Relaxed point defects in Ba2In5P5 (Pnma)

Each is one defect in a periodic cell, named by the atoms that it adds and removes. Nearby atoms may have rearranged, and its site needn't be the most stable one. Unless it was free, the lattice is the bulk crystal's, which may come from another functional.

One Ba vacancy (Ba47In120P120, charge -2), relaxed in r2SCAN+rVV10:
287
Lattice="-17.3158 -12.5109 0 17.3158 -12.5109 0 0 -12.5109 17.5192" pbc="T T T"
P 2.009 -21.894 0.189
P 2.011 -17.718 0.198
P -15.307 -13.554 0.189
P 2.008 -13.553 0.213
P 2.008 -9.385 0.212
P 2.01 -5.22 0.198
In -5.71 -17.725 0.475
In -5.716 -13.56 0.479
In 11.607 -13.555 0.473
In -5.717 -9.378 0.479
In 11.607 -9.383 0.473
In -5.711 -5.213 0.475
In -2.975 -21.893 1.034
P -7.196 -19.811 1.023
In -2.976 -17.721 1.032
P -7.2 -15.645 1.033
P 10.12 -15.638 1.023
In -2.984 -13.553 1.039
In 14.341 -13.556 1.034
P -7.196 -11.469 1.036
P 10.123 -11.469 1.02
In -2.984 -9.385 1.039
P -7.2 -7.293 1.033
In -2.977 -5.217 1.032
Ba 0.345 -23.98 2.125
Ba 0.347 -19.81 2.122
Ba 0.347 -15.642 2.13
Ba 0.339 -11.469 2.124
Ba 0.347 -7.297 2.13
Ba 0.347 -3.128 2.122
In 3.652 -21.891 2.194
P 5.242 -19.806 2.186
In 3.646 -17.725 2.208
P -12.074 -15.643 2.186
P 5.237 -15.64 2.192
In -13.664 -13.557 2.194
In 3.646 -13.555 2.212
P -12.075 -11.469 2.179
P 5.234 -11.469 2.197
In 3.645 -9.382 2.212
P 5.237 -7.298 2.192
In 3.646 -5.213 2.208
Ba -9.375 -17.728 2.282
Ba 7.941 -17.721 2.283
Ba -9.376 -13.555 2.286
Ba 7.939 -13.551 2.275
Ba -9.376 -9.384 2.286
Ba 7.939 -9.387 2.275
In -5.924 -19.81 3.316
In -5.92 -15.642 3.32
In 11.392 -15.639 3.315
In -5.915 -11.469 3.319
In 11.393 -11.469 3.314
In -5.92 -7.296 3.32
P -1.816 -26.064 3.351
P -1.816 -21.896 3.351
P -1.816 -17.729 3.351
P -1.816 -13.559 3.354
P -1.816 -9.379 3.354
P -1.816 -5.209 3.35
In -3.231 -23.98 3.916
In -3.233 -19.813 3.916
In -3.227 -15.645 3.918
In 14.083 -15.636 3.916
In -3.223 -11.469 3.915
In -3.228 -7.293 3.918
P 1.893 -26.067 4.102
P 1.893 -21.893 4.102
P 1.891 -17.736 4.133
P 1.887 -13.556 4.137
P 1.887 -9.383 4.137
P 1.891 -5.202 4.133
P -6.781 -21.895 4.623
P -6.775 -17.725 4.627
P 10.541 -17.724 4.627
P -6.756 -13.554 4.636
P 10.535 -13.554 4.623
P -6.756 -9.385 4.635
In 5.41 -23.98 4.849
In -11.89 -19.807 4.849
In 5.428 -19.816 4.849
In -11.888 -15.633 4.849
In 5.425 -15.642 4.849
In 5.425 -11.469 4.849
In 2.718 -23.981 5.434
P 6.841 -21.899 5.406
In 2.738 -19.834 5.446
P -10.477 -17.722 5.406
P 6.839 -17.727 5.406
In -14.578 -15.616 5.447
In 2.734 -15.65 5.444
P 6.836 -13.556 5.413
P -10.475 -13.55 5.406
In 2.734 -11.47 5.448
P 6.836 -9.382 5.413
In 2.734 -7.289 5.444
Ba -0.72 -26.041 6.515
Ba -0.72 -21.919 6.515
Ba -0.712 -17.741 6.494
Ba -0.712 -13.564 6.483
Ba -0.712 -9.374 6.483
Ba -0.712 -5.197 6.494
P -3.453 -23.98 6.561
In -5.028 -21.892 6.554
Ba -8.318 -19.805 6.632
P -3.438 -19.809 6.566
Ba 9.002 -19.814 6.627
In -5.019 -17.727 6.553
In 12.297 -17.722 6.553
Ba -8.314 -15.635 6.627
P -3.416 -15.649 6.575
Ba 8.998 -15.644 6.632
P 13.878 -15.64 6.566
In -4.998 -13.557 6.557
In 12.288 -13.556 6.554
Ba -8.312 -11.469 6.632
P -3.409 -11.469 6.573
Ba 8.999 -11.469 6.633
In -4.998 -9.381 6.557
P -3.416 -7.29 6.575
P 1.479 -28.123 7.737
In 5.669 -26.063 7.732
P 1.469 -23.98 7.692
In -11.64 -21.892 7.73
In 5.669 -21.896 7.732
P 1.479 -19.837 7.737
In -11.632 -17.719 7.728
In 5.683 -17.73 7.728
P 1.468 -15.656 7.735
In 5.676 -13.556 7.73
P 1.46 -11.469 7.738
P 1.468 -7.282 7.735
In 2.939 -26.009 8.33
In 2.939 -21.951 8.33
In 2.951 -17.752 8.292
In -14.364 -17.697 8.293
In 2.942 -13.561 8.285
In 2.942 -9.376 8.285
P -6.675 -26.07 8.554
P -6.675 -21.89 8.555
P 10.679 -21.895 8.559
P -6.662 -17.716 8.553
P 10.653 -17.733 8.553
P -6.636 -13.554 8.559
P 6.694 -23.98 8.948
P 6.687 -19.807 8.946
P -10.629 -15.642 8.946
P -10.662 -19.809 8.962
P 6.653 -15.64 8.962
P 6.648 -11.469 8.961
In -2.957 -28.102 9.24
In -2.963 -23.98 9.227
In -2.957 -19.858 9.24
In 14.393 -19.773 9.247
In -2.923 -15.675 9.247
In -2.924 -11.469 9.243
P -1.448 -30.182 9.793
P -1.503 -26.034 9.755
In -5.684 -23.98 9.791
P -1.504 -21.926 9.756
In -5.681 -19.803 9.79
In 11.653 -19.805 9.787
P -1.448 -17.777 9.793
In -5.662 -15.644 9.787
In 11.634 -15.646 9.789
P -1.447 -13.57 9.788
In -5.66 -11.469 9.788
P -1.448 -9.367 9.788
P 3.44 -30.21 10.949
Ba -8.996 -26.064 10.891
P 3.515 -26.065 10.948
Ba 8.319 -26.063 10.888
P -13.896 -21.89 10.948
Ba -8.996 -21.895 10.891
P 3.515 -21.894 10.948
Ba 8.319 -21.896 10.888
Ba -8.996 -17.721 10.889
P 3.44 -17.749 10.949
Ba 8.32 -17.727 10.889
P 3.42 -13.558 10.948
Ba 0.724 -32.26 11.038
In 5.055 -28.136 10.965
Ba 0.726 -27.89 11.042
In 5.06 -23.979 10.968
Ba 0.726 -20.069 11.042
In -12.308 -19.8 10.965
In 5.055 -19.822 10.965
Ba 0.724 -15.7 11.038
In 5.008 -15.648 10.965
Ba 0.72 -11.469 11.04
In 5.008 -11.469 10.966
In -2.724 -30.206 12.075
P -6.84 -28.15 12.112
In -2.702 -26.019 12.068
P -6.844 -23.98 12.115
P 10.493 -23.98 12.1
In -2.702 -21.941 12.069
In 14.593 -21.885 12.075
P -6.84 -19.81 12.112
P 10.491 -19.81 12.101
In -2.724 -17.752 12.075
P -6.825 -15.638 12.101
In -2.723 -13.562 12.075
In -5.403 -26.064 12.657
In -5.403 -21.896 12.657
In 11.901 -21.894 12.667
In -5.418 -17.73 12.665
In 11.898 -17.719 12.665
In -5.415 -13.555 12.666
P 6.803 -28.155 12.905
P -10.55 -23.98 12.886
P 6.809 -23.98 12.91
P -10.547 -19.81 12.887
P 6.803 -19.804 12.905
P 6.768 -15.639 12.886
P -1.886 -32.306 13.389
P -1.892 -28.126 13.393
P -1.926 -23.98 13.448
P -1.892 -19.833 13.393
P -1.886 -15.652 13.389
P -1.882 -11.468 13.386
In 3.232 -30.216 13.597
In 3.213 -26.018 13.564
In -14.087 -21.89 13.603
In 3.213 -21.941 13.564
In 3.232 -17.743 13.597
In 3.229 -13.558 13.603
P 1.824 -32.31 14.167
In 5.924 -30.233 14.201
P 1.832 -28.132 14.167
In -11.394 -26.065 14.198
In 5.903 -26.066 14.198
P 1.805 -23.98 14.179
In -11.394 -21.894 14.198
In 5.903 -21.893 14.198
P 1.832 -19.827 14.168
In 5.924 -17.726 14.201
P 1.824 -15.649 14.167
P 1.818 -11.469 14.164
Ba -7.94 -28.153 15.23
Ba 9.367 -28.149 15.226
Ba -7.929 -23.98 15.231
Ba 9.356 -23.98 15.224
Ba -7.94 -19.807 15.23
Ba 9.367 -19.81 15.226
In -3.644 -32.317 15.31
P -5.233 -30.233 15.328
In -3.651 -28.136 15.309
P -5.266 -26.072 15.337
P 12.084 -26.064 15.325
In -3.677 -23.98 15.316
In 13.674 -23.98 15.308
P -5.266 -21.887 15.337
P 12.084 -21.895 15.325
In -3.651 -19.824 15.309
P -5.233 -17.726 15.328
In -3.645 -15.642 15.31
Ba -0.34 -34.399 15.383
Ba -0.336 -30.217 15.378
Ba -0.337 -26.042 15.371
Ba -0.338 -21.917 15.37
Ba -0.337 -17.742 15.377
Ba -0.34 -13.56 15.383
In 2.984 -32.313 16.481
P 7.199 -30.235 16.496
In 2.984 -28.133 16.48
P -10.117 -26.065 16.487
P 7.197 -26.063 16.495
In -14.33 -23.979 16.475
In 2.966 -23.98 16.464
P -10.117 -21.895 16.487
P 7.197 -21.896 16.495
In 2.984 -19.826 16.48
P 7.199 -17.725 16.496
In 2.984 -15.646 16.48
In 5.716 -32.32 17.04
In -11.6 -28.151 17.04
In 5.714 -28.147 17.038
In -11.6 -23.98 17.038
In 5.696 -23.98 17.033
In 5.714 -19.813 17.038
P -2.001 -32.317 17.314
P -2.005 -28.144 17.316
P -2.021 -23.98 17.328
P 15.315 -23.98 17.314
P -2.006 -19.815 17.316
P -2.001 -15.643 17.314
